Relaxed surfaces of PdAu6Cu4Ag (Pmmm)

Miller indices refer to the conventional cell with roughly a = 4.0 Å, b = 4.0 Å, c = 11.3 Å. A slab's termination, or an adsorbate's site, needn't be the most stable one. Unless it was free, the lattice is the bulk crystal's, which may come from another functional.

A (001) slab (1 Ag, 6 Au, 4 Cu and 1 Pd atoms), relaxed in RPBE with the first 6 atoms held:
12
Lattice="4.098 0 0 0 4.0923 0 0 0 23.826" pbc="T T F"
Au 0 0 6.001
Au 2.049 2.046 5.973
Cu 2.049 0 7.777
Cu 0 2.046 7.774
Pd 0 0 9.566
Au 2.049 2.046 9.566
Cu 2.049 0 11.34
Cu 0 2.046 11.336
Au 0 0 13.154
Au 2.049 2.046 13.17
Au 0 2.046 15.296
Ag 2.049 0 15.419

A (001) slab with O added as an adsorbate (4 Ag, 24 Au, 16 Cu, 1 O and 4 Pd atoms), relaxed in RPBE with the first 24 atoms held:
49
Lattice="-8.196 0 0 -4.098 -8.1846 0 0 0 23.826" pbc="T T F"
Au -10.245 -6.138 5.973
Au -6.147 -6.138 5.973
Au -8.196 -4.092 6.001
Au -4.098 -4.092 6.001
Au -6.147 -2.046 5.973
Au -2.049 -2.046 5.973
Au -4.098 0 6.001
Au 0 0 6.001
Cu -8.196 -6.138 7.774
Cu -4.098 -6.138 7.774
Cu -6.147 -4.092 7.777
Cu -2.049 -4.092 7.777
Cu -8.196 -2.046 7.774
Cu -4.098 -2.046 7.774
Cu -6.147 0 7.777
Cu -2.049 0 7.777
Au -10.245 -6.138 9.566
Au -6.147 -6.138 9.566
Pd -8.196 -4.092 9.566
Pd -4.098 -4.092 9.566
Au -6.147 -2.046 9.566
Au -2.049 -2.046 9.566
Pd -4.098 0 9.566
Pd 0 0 9.566
Cu -4.098 -6.089 11.327
Cu -8.196 -2.096 11.327
Cu -6.095 0 11.327
Cu -2.101 0 11.327
Cu -8.196 -6.115 11.36
Cu -10.244 -4.093 11.361
Cu -6.148 -4.093 11.361
Cu -4.098 -2.07 11.359
Au 0 -0.001 13.008
Au -10.244 -6.16 13.159
Au -6.147 -6.159 13.158
Au -8.196 -4.052 13.239
Au -4.097 -4.134 13.236
Au -6.145 -2.026 13.157
Au -2.05 -2.026 13.156
Au -4.097 0 13.219
Au -4.098 -6.175 15.295
Au -8.195 -6.091 15.301
Au -4.097 -2.096 15.299
Au -8.196 -2.009 15.291
Ag -10.244 -4.093 15.417
Ag -6.147 -4.092 15.416
Ag -6.006 -0.001 15.519
Ag -2.188 0 15.519
O -8.195 -0.002 16.334

A (001) slab with O2H added as an adsorbate (4 Ag, 24 Au, 16 Cu, 1 H, 2 O and 4 Pd atoms), relaxed in RPBE with the first 24 atoms held:
51
Lattice="-8.196 0 0 -4.098 -8.1846 0 0 0 23.826" pbc="T T F"
Au -10.245 -6.138 5.973
Au -6.147 -6.138 5.973
Au -8.196 -4.092 6.001
Au -4.098 -4.092 6.001
Au -6.147 -2.046 5.973
Au -2.049 -2.046 5.973
Au -4.098 0 6.001
Au 0 0 6.001
Cu -8.196 -6.138 7.774
Cu -4.098 -6.138 7.774
Cu -6.147 -4.092 7.777
Cu -2.049 -4.092 7.777
Cu -8.196 -2.046 7.774
Cu -4.098 -2.046 7.774
Cu -6.147 0 7.777
Cu -2.049 0 7.777
Au -10.245 -6.138 9.566
Au -6.147 -6.138 9.566
Pd -8.196 -4.092 9.566
Pd -4.098 -4.092 9.566
Au -6.147 -2.046 9.566
Au -2.049 -2.046 9.566
Pd -4.098 0 9.566
Pd 0 0 9.566
Cu -10.235 -8.172 11.345
Cu -8.202 -6.155 11.345
Cu -4.091 -6.131 11.334
Cu -6.155 -4.084 11.342
Cu -2.051 -4.087 11.343
Cu -8.191 -2.057 11.338
Cu -4.09 -2.044 11.34
Cu -2.066 -0.005 11.343
Au -6.152 -6.133 13.144
Au -0.004 -0.001 13.123
Au -10.247 -6.118 13.179
Au -8.209 -4.086 13.167
Au -4.094 -4.081 13.163
Au -2.055 -2.057 13.196
Au -6.129 -2.044 13.174
Au -4.1 -0.021 13.183
Au -8.173 -6.182 15.288
Au -4.129 -6.113 15.265
Au -8.16 -2.008 15.267
Au -4.195 -1.936 15.328
Ag -6.107 -8.16 15.415
Ag -10.306 -8.1 15.432
Ag -6.198 -4.107 15.396
Ag -10.15 -4.147 15.504
O -3.39 -3.066 17.069
O -2.66 -2.217 18.032
H -3.324 -2.172 18.747

A (001) slab with O2H added as an adsorbate (4 Ag, 24 Au, 16 Cu, 1 H, 2 O and 4 Pd atoms), relaxed in RPBE with the first 24 atoms held:
51
Lattice="-8.196 0 0 -4.098 -8.1846 0 0 0 23.826" pbc="T T F"
Au -10.245 -6.138 5.973
Au -6.147 -6.138 5.973
Au -8.196 -4.092 6.001
Au -4.098 -4.092 6.001
Au -6.147 -2.046 5.973
Au -2.049 -2.046 5.973
Au -4.098 0 6.001
Au 0 0 6.001
Cu -8.196 -6.138 7.774
Cu -4.098 -6.138 7.774
Cu -6.147 -4.092 7.777
Cu -2.049 -4.092 7.777
Cu -8.196 -2.046 7.774
Cu -4.098 -2.046 7.774
Cu -6.147 0 7.777
Cu -2.049 0 7.777
Au -10.245 -6.138 9.566
Au -6.147 -6.138 9.566
Pd -8.196 -4.092 9.566
Pd -4.098 -4.092 9.566
Au -6.147 -2.046 9.566
Au -2.049 -2.046 9.566
Pd -4.098 0 9.566
Pd 0 0 9.566
Cu -10.237 -8.176 11.344
Cu -8.203 -6.151 11.344
Cu -4.091 -6.128 11.335
Cu -6.154 -4.082 11.344
Cu -2.051 -4.09 11.345
Cu -8.186 -2.06 11.337
Cu -4.093 -2.048 11.34
Cu -2.065 -0.004 11.341
Au -6.154 -6.131 13.142
Au -8.198 -0.007 13.116
Au -10.248 -6.119 13.18
Au -8.207 -4.085 13.17
Au -4.093 -4.081 13.169
Au -2.054 -2.057 13.189
Au -6.126 -2.048 13.192
Au -4.104 -0.019 13.17
Au -8.181 -6.181 15.285
Au -4.135 -6.136 15.253
Au -8.171 -2.018 15.274
Au -4.187 -1.938 15.326
Ag -6.116 -8.165 15.399
Ag -10.307 -8.112 15.432
Ag -6.197 -4.115 15.413
Ag -10.174 -4.159 15.504
O -3.158 -2.817 17.093
O -4.056 -3.614 17.956
H -4.225 -2.962 18.663

A (001) slab with O2H added as an adsorbate (4 Ag, 24 Au, 16 Cu, 1 H, 2 O and 4 Pd atoms), relaxed in RPBE with the first 24 atoms held:
51
Lattice="-8.196 0 0 -4.098 -8.1846 0 0 0 23.826" pbc="T T F"
Ag -6.147 -4.092 5.9
Ag -2.049 -4.092 5.9
Ag -6.147 0 5.9
Ag -2.049 0 5.9
Au -8.196 -6.138 6.023
Au -4.098 -6.138 6.023
Au -8.196 -2.046 6.023
Au -4.098 -2.046 6.023
Au -10.245 -6.138 8.15
Au -6.147 -6.138 8.15
Au -6.147 -2.046 8.15
Au -2.049 -2.046 8.15
Au -8.196 -4.092 8.165
Au -4.098 -4.092 8.165
Au -4.098 0 8.165
Au 0 0 8.165
Cu -8.196 -6.138 9.978
Cu -4.098 -6.138 9.978
Cu -6.147 -4.092 9.982
Cu -2.049 -4.092 9.982
Cu -8.196 -2.046 9.978
Cu -4.098 -2.046 9.978
Cu -6.147 0 9.982
Cu -2.049 0 9.982
Pd -4.101 -8.178 11.732
Au -6.146 -6.143 11.746
Pd -8.204 -8.18 11.772
Au -10.24 -6.142 11.773
Pd -8.199 -4.075 11.752
Pd -4.1 -4.105 11.753
Au -6.145 -2.06 11.761
Au -2.048 -2.033 11.758
Cu -8.144 -6.106 13.55
Cu -2.053 -4.081 13.523
Cu -4.093 -2.057 13.525
Cu -6.105 -8.149 13.568
Cu -4.134 -6.19 13.575
Cu -6.154 -4.15 13.553
Cu -8.193 -1.97 13.554
Cu -6.216 -0.016 13.553
Au -10.217 -6.116 15.3
Au -4.081 -4.093 15.296
Au -8.225 -4.034 15.304
Au -6.116 -2.091 15.336
Au -2.068 -2.039 15.327
Au -4.126 -0.009 15.258
Au -8.121 -0.047 15.436
Au -6.224 -6.063 15.456
O -5.311 -7.323 17.176
O -4.511 -6.558 18.141
H -5.187 -6.405 18.829
